Relaxed structures from a DFT study of the reaction BuNH2* → BuNH2 at a full inhibitor layer of butylamine (bound by BuNH2 + OH* → C4H10N* + H2O; 3.6 per nm²) on amorphous Al2O3 with 7.2 OH per nm²

They can include metastable forms and reference structures, such as a clean host or a free molecule. Learned potentials proposed many of the starting structures, and made any amorphous part.

A slab (Al36C16H50N4O57), relaxed in r2SCAN+rVV10 with the first 52 atoms held:
163
Lattice="10.3634 0 0 -0.0736 10.699 0 0 0 30" pbc="T T F"
H 0.559 4.656 6
H 9.607 0.713 6.199
H 5.632 10.403 6.731
O 0.467 5.129 6.829
O 9.748 10.666 6.761
H 9.216 6.821 7.071
O 5.081 10.394 7.52
H 5.85 3.325 7.611
H 1.074 0.032 7.696
O 8.667 6.339 7.703
O 9.895 2.857 7.856
O 7.309 9.059 7.923
O 7.394 1.112 8.008
O 5.21 2.731 8.013
O 2.407 3.369 8.13
Al 9.449 4.684 8.081
Al 1.776 5.05 8.104
O 2.843 6.349 8.106
Al 8.641 10.293 8.097
O 1.708 0.529 8.281
Al 1.059 2.227 8.485
Al 5.694 1.061 8.626
O 7.882 4.029 8.639
O 9.609 8.793 8.656
Al 8.473 2.212 8.85
Al 5.698 9.097 8.78
Al 8.071 7.672 8.858
O 3.776 9.044 9.201
Al 3.864 3.176 9.336
O 0.419 4.942 9.326
O 9.387 0.712 9.424
Al 3.141 7.388 9.432
O 4.031 1.361 9.509
O 6.329 7.542 9.528
Al 2.936 10.63 9.5
O 5.972 10.427 9.972
Al 6.879 4.149 10.114
O 0.801 2.328 10.245
O 5.134 4.168 10.174
Al 10.305 8.272 10.16
O 1.593 7.613 10.329
O 9.011 7.104 10.36
O 7.605 2.534 10.503
O 2.728 4.054 10.619
Al 0.226 0.58 10.739
O 4.096 6.629 10.674
Al 0.954 4.024 10.781
O 1.936 10.629 10.955
O 7.274 5.504 11.122
Al 5.875 6.843 11.183
O 9.971 9.604 11.252
Al 4.009 4.947 11.604
Al 8.877 5.945 11.689
Al 5.939 10.12 11.664
O 10.106 4.633 11.936
Al 8.133 1.669 12.01
Al 1.969 7.242 12.11
O 9.87 1.363 12.226
O 6.335 8.389 12.162
O 7.343 0.205 12.369
O 5.282 5.898 12.584
Al 2.582 10.409 12.625
O 4.482 10.582 12.588
O 4.546 3.497 12.685
O 2.536 5.681 12.719
O 0.289 7.534 12.838
O 2.811 8.576 12.879
Al 10.052 9.224 12.923
O 2.381 1.425 13.214
O 7.52 2.728 13.388
O 8.677 5.952 13.461
O 0.937 10.22 13.524
Al 0.568 1.233 13.838
Al 3.483 2.599 13.759
Al 5.901 3.299 13.785
Al 9.947 4.565 13.795
Al 7.066 8.597 13.78
O 0.469 3.036 14.092
O 8.777 8.964 14.122
Al 5.002 0.087 14.329
Al 5.262 6.208 14.252
O 4.991 1.873 14.544
H 1.332 3.324 14.538
Al 2.451 5.475 14.635
O 0.688 5.604 14.665
Al -0.034 7.224 14.737
O 6.633 7.181 14.72
Al 2.86 8.43 14.684
O 6.468 9.995 14.732
O 9.29 1.025 14.753
O 2.814 3.778 14.812
O 6.14 4.726 14.849
O 3.728 6.801 14.83
Al 8.364 2.496 14.982
Al 7.762 5.702 14.987
O 3.661 9.908 15.114
O 8.77 4.167 15.212
O 1.328 8.076 15.404
Al 8.066 10.533 15.402
H 2.289 0.434 15.694
N 1.35 0.835 15.799
H 0.777 0.02 16.027
N 8.944 6.791 16.086
H 6.323 1.668 16.219
N 7.333 1.564 16.273
H 8.511 7.683 16.339
H 2.082 2.525 16.756
N 2.386 5.591 16.757
O 8.607 9.638 16.788
C 1.312 1.769 16.931
H 0.352 2.298 16.91
H 4.418 5.087 16.933
H 1.87 6.449 16.946
H 1.791 4.814 17.023
H 4.042 7.62 17.043
H 10.139 5.396 17.1
H 4.082 1.638 17.207
C 9.452 6.208 17.351
C 3.644 5.572 17.538
C 7.74 1.74 17.68
H 8.832 1.66 17.738
H 7.619 3.882 17.681
H 0.493 7.803 17.728
H 8.293 9.888 17.655
H 2.769 10.207 17.672
H 6.176 6.553 17.815
H 5.947 9.029 17.817
H 8.627 5.734 17.902
C 4.075 6.978 17.926
C 4.046 1.205 18.211
H 7.344 0.914 18.289
C 1.501 1.088 18.282
C 7.296 3.049 18.314
H 6.2 3.084 18.342
C 10.106 7.223 18.279
C 2.819 0.322 18.404
H 0.665 0.395 18.446
H 4.965 0.631 18.352
H 3.523 4.963 18.442
C 5.478 7.038 18.511
H 3.356 7.394 18.644
H 9.349 7.953 18.587
C 5.927 8.472 18.758
H 4.052 2.033 18.928
H 1.441 1.849 19.072
H 1.156 5.897 19.227
H 6.927 8.507 19.198
H 5.519 6.463 19.441
H 5.241 8.983 19.439
H 2.787 10.55 19.391
C 0.35 6.581 19.52
C 7.867 3.202 19.719
H 8.96 3.269 19.652
H 7.54 5.337 19.929
H 9.96 5.961 20.02
H 1.629 8.26 20.012
H 7.653 2.293 20.293
C 7.323 4.411 20.466
C 0.89 7.618 20.497
H 6.238 4.343 20.577
H 0.086 8.264 20.858
H 1.363 7.155 21.365
H 7.757 4.494 21.464

A slab (Al36C12H39N3O57), relaxed in r2SCAN+rVV10 with the first 52 atoms held:
147
Lattice="10.3634 0 0 -0.0736 10.699 0 0 0 30" pbc="T T F"
H 0.559 4.656 6
H 9.607 0.713 6.199
H 5.632 10.403 6.731
O 0.467 5.129 6.829
O 9.748 10.666 6.761
H 9.216 6.821 7.071
O 5.081 10.394 7.52
H 5.85 3.325 7.611
H 1.074 0.032 7.696
O 8.667 6.339 7.703
O 9.895 2.857 7.856
O 7.309 9.059 7.923
O 7.394 1.112 8.008
O 5.21 2.731 8.013
O 2.407 3.369 8.13
Al 9.449 4.684 8.081
Al 1.776 5.05 8.104
O 2.843 6.349 8.106
Al 8.641 10.293 8.097
O 1.708 0.529 8.281
Al 1.059 2.227 8.485
Al 5.694 1.061 8.626
O 7.882 4.029 8.639
O 9.609 8.793 8.656
Al 8.473 2.212 8.85
Al 5.698 9.097 8.78
Al 8.071 7.672 8.858
O 3.776 9.044 9.201
Al 3.864 3.176 9.336
O 0.419 4.942 9.326
O 9.387 0.712 9.424
Al 3.141 7.388 9.432
O 4.031 1.361 9.509
O 6.329 7.542 9.528
Al 2.936 10.63 9.5
O 5.972 10.427 9.972
Al 6.879 4.149 10.114
O 0.801 2.328 10.245
O 5.134 4.168 10.174
Al 10.305 8.272 10.16
O 1.593 7.613 10.329
O 9.011 7.104 10.36
O 7.605 2.534 10.503
O 2.728 4.054 10.619
Al 0.226 0.58 10.739
O 4.096 6.629 10.674
Al 0.954 4.024 10.781
O 1.936 10.629 10.955
O 7.274 5.504 11.122
Al 5.875 6.843 11.183
O 9.971 9.604 11.252
Al 4.009 4.947 11.604
Al 8.888 5.964 11.707
Al 5.942 10.101 11.668
Al 8.122 1.658 12.008
O 10.099 4.619 11.952
Al 1.952 7.262 12.073
O 9.861 1.37 12.237
O 6.344 8.378 12.182
O 7.348 0.187 12.365
O 2.501 5.669 12.615
O 5.241 5.92 12.614
Al 2.568 10.397 12.637
O 4.474 10.56 12.594
O 4.492 3.508 12.725
O 0.272 7.474 12.738
O 2.798 8.548 12.904
Al 10.052 9.167 12.907
O 2.358 1.413 13.261
O 7.488 2.715 13.383
O 8.655 5.945 13.483
O 0.911 10.202 13.496
Al 3.44 2.601 13.817
Al 5.871 3.285 13.794
Al 9.91 4.563 13.811
Al 7.087 8.571 13.813
Al 0.521 1.194 13.858
O 0.401 3.005 14.145
O 8.831 8.739 14.101
Al 4.98 0.054 14.336
Al 5.198 6.187 14.305
Al 2.387 5.437 14.383
O 4.957 1.852 14.557
H 1.22 3.286 14.653
O 0.675 5.623 14.651
Al 10.206 7.244 14.717
Al 2.788 8.392 14.722
O 6.486 10.001 14.746
O 9.209 0.975 14.785
O 2.762 3.817 14.848
O 6.573 7.171 14.756
O 6.106 4.707 14.857
O 3.597 6.688 14.904
Al 8.349 2.499 14.967
Al 7.717 5.691 15.013
O 3.652 9.852 15.116
O 8.737 4.162 15.212
O 1.208 8.125 15.34
Al 7.931 10.648 15.592
H 2.232 0.394 15.694
N 1.285 0.774 15.798
H 0.66 10.639 16.014
N 8.918 6.725 16.127
H 6.252 1.757 16.171
N 7.257 1.654 16.297
H 8.497 7.601 16.444
H 1.983 2.47 16.792
C 1.231 1.693 16.947
H 0.262 2.204 16.932
O 8.503 9.665 16.886
H 10.309 5.382 16.952
H 3.992 1.473 17.167
C 9.569 6.101 17.309
H 7.282 4.114 17.439
H 0.553 7.734 17.644
C 7.57 2.011 17.702
H 2.626 10.067 17.658
H 8.658 2.062 17.821
H 8.216 9.807 17.787
H 8.836 5.525 17.887
H 5.856 3.265 17.998
C 6.943 3.329 18.123
C 3.977 1.021 18.162
C 10.235 7.11 18.23
H 4.872 0.4 18.252
C 1.423 0.991 18.287
C 2.72 0.187 18.384
H 7.223 1.216 18.376
H 0.575 0.317 18.454
H 9.474 7.782 18.648
H 4.048 1.831 18.894
H 1.377 5.755 18.939
H 1.392 1.747 19.082
H 7.016 5.856 19.32
C 0.622 6.426 19.365
H 2.691 10.418 19.372
C 7.283 3.715 19.555
H 8.372 3.766 19.664
H 2.012 8.037 19.76
H 5.575 5.011 19.883
H 10.295 5.789 19.932
C 6.664 5.045 19.964
H 6.944 2.925 20.235
C 1.293 7.42 20.303
H 0.556 8.092 20.751
H 6.917 5.303 20.993
H 1.822 6.918 21.116
